Relaxed structures from a DFT study of these cases:
- a full inhibitor layer of methanesulfonic acid (bound by MeSO3H → CH3SO3* + ½ H2) on bare Cu(111)
- an inhibitor layer of methanesulfonic acid (bound by MeSO3H → CH3SO3* + ½ H2) on bare Cu(111)

They can include metastable forms and reference structures, such as a clean host or a free molecule. Learned potentials proposed many of the starting structures, and made any amorphous part.

A slab (C7Cu108H21O21S7), relaxed in r2SCAN+rVV10 with the first 54 atoms held:
164
Lattice="13.0813 0 0 -6.5407 11.3288 0 0 0 25" pbc="T T F"
Cu 2.907 0 6
Cu 7.267 0 6
Cu 11.628 0 6
Cu 0.727 1.259 6
Cu 5.087 1.259 6
Cu 9.448 1.259 6
Cu -1.454 2.518 6
Cu 2.907 2.518 6
Cu 7.267 2.518 6
Cu 0.727 3.776 6
Cu 5.087 3.776 6
Cu 9.448 3.776 6
Cu -1.454 5.035 6
Cu 2.907 5.035 6
Cu 7.267 5.035 6
Cu -3.634 6.294 6
Cu 0.727 6.294 6
Cu 5.087 6.294 6
Cu -1.454 7.553 6
Cu 2.907 7.553 6
Cu 7.267 7.553 6
Cu -3.634 8.811 6
Cu 0.727 8.811 6
Cu 5.087 8.811 6
Cu -5.814 10.07 6
Cu -1.453 10.07 6
Cu 2.907 10.07 6
Cu 1.454 0 8.056
Cu 5.814 0 8.056
Cu 10.174 0 8.056
Cu -0.727 1.259 8.056
Cu 3.634 1.259 8.056
Cu 7.994 1.259 8.056
Cu 1.454 2.518 8.056
Cu 5.814 2.518 8.056
Cu 10.174 2.518 8.056
Cu -0.727 3.776 8.056
Cu 3.634 3.776 8.056
Cu 7.994 3.776 8.056
Cu -2.907 5.035 8.056
Cu 1.454 5.035 8.056
Cu 5.814 5.035 8.056
Cu -0.727 6.294 8.056
Cu 3.634 6.294 8.056
Cu 7.994 6.294 8.056
Cu -2.907 7.553 8.056
Cu 1.454 7.553 8.056
Cu 5.814 7.553 8.056
Cu -5.087 8.811 8.056
Cu -0.727 8.811 8.056
Cu 3.634 8.811 8.056
Cu -2.907 10.07 8.056
Cu 1.454 10.07 8.056
Cu 5.814 10.07 8.056
Cu 2.152 1.25 10.102
Cu 6.516 1.237 10.104
Cu 10.906 1.233 10.096
Cu -0.015 2.508 10.146
Cu 4.355 2.51 10.107
Cu 8.707 2.497 10.062
Cu 2.168 3.767 10.101
Cu 6.522 3.784 10.108
Cu 10.896 3.752 10.079
Cu 0 5.005 10.088
Cu 4.347 5.016 10.141
Cu 8.708 5.038 10.113
Cu -2.196 6.278 10.116
Cu 2.187 6.267 10.106
Cu -0.015 7.534 10.077
Cu 4.342 7.524 10.104
Cu 8.705 7.513 10.136
Cu -2.178 8.794 10.099
Cu 2.186 8.791 10.097
Cu 6.553 8.794 10.116
Cu -4.374 10.053 10.072
Cu -0.008 10.069 10.115
Cu 4.334 10.06 10.102
Cu -2.183 11.308 10.097
Cu 2.164 11.291 10.119
Cu 6.531 11.31 10.129
Cu 6.532 6.291 10.152
Cu 5.036 1.263 12.129
Cu 9.422 1.255 12.067
Cu 2.886 2.49 12.101
Cu 7.277 2.502 12.066
Cu 11.562 2.493 12.144
Cu 9.422 3.737 12.059
Cu -1.446 4.961 12.06
Cu 0.711 6.28 12.059
Cu 5.058 6.306 12.145
Cu 2.888 7.517 12.147
Cu -1.441 7.559 12.128
Cu -3.624 8.796 12.058
Cu 0.714 8.799 12.061
Cu 5.082 8.783 12.057
Cu -1.47 10.037 12.145
Cu -5.804 10.063 12.143
Cu -3.644 11.314 12.067
Cu 5.052 11.256 12.127
Cu 7.275 0.016 12.168
Cu 0.733 1.256 12.169
Cu 5.079 3.731 12.161
Cu 0.726 3.758 12.181
Cu 2.892 5.003 12.184
Cu 7.306 5.006 12.157
Cu 9.458 6.266 12.224
Cu 7.276 7.559 12.236
Cu 2.882 10.043 12.192
O 2.028 3.978 13.886
O -1.096 4.987 14.029
O 2.085 7.513 14.011
O -4.953 10.135 14.038
O 7.094 0.311 14.227
O 4.794 1.119 14.197
O 0.486 1.407 14.205
O 11.291 2.293 14.203
O 7.241 4.996 14.207
O 5.106 6.221 14.166
O -1.22 7.417 14.16
O 2.692 9.859 14.18
O -1.327 10.062 14.213
O 5.121 11.214 14.163
O 5.138 3.79 14.258
O 7.432 7.823 14.277
O -3.248 6.081 14.383
S 5.708 0.051 14.641
S 12.171 1.189 14.628
S 5.834 5.03 14.64
S -1.799 6.139 14.62
S 2.283 8.664 14.954
S 7.762 9.062 15.01
H -2.999 8.632 15.234
H 4.557 8.187 15.339
S 1.986 4.029 15.423
H 2.306 1.696 15.524
H 3.844 2.601 15.629
O 1.148 8.873 15.815
O 0.632 3.938 15.916
O 2.761 5.15 15.906
C -3.836 8.76 15.917
C 2.811 2.558 15.955
C 3.67 8.268 15.962
O 6.762 9.448 15.974
C -1.486 6.058 16.344
C 5.711 0.046 16.397
C 12.16 1.152 16.379
C 5.857 5.138 16.391
H -0.405 6.06 16.464
H 3.448 7.324 16.454
H -4.007 7.868 16.516
H 6.328 6.089 16.639
H -3.681 9.627 16.557
H 12.741 0.281 16.678
H 6.121 0.997 16.73
H 11.123 1.052 16.692
H -0.482 2.091 16.712
H -1.904 5.125 16.716
H 4.821 5.105 16.725
H 3.786 9.085 16.672
H -0.2 10.54 16.7
H -1.856 11.256 16.738
H 6.442 4.303 16.77
H -1.941 6.926 16.815
H 2.73 2.557 17.042
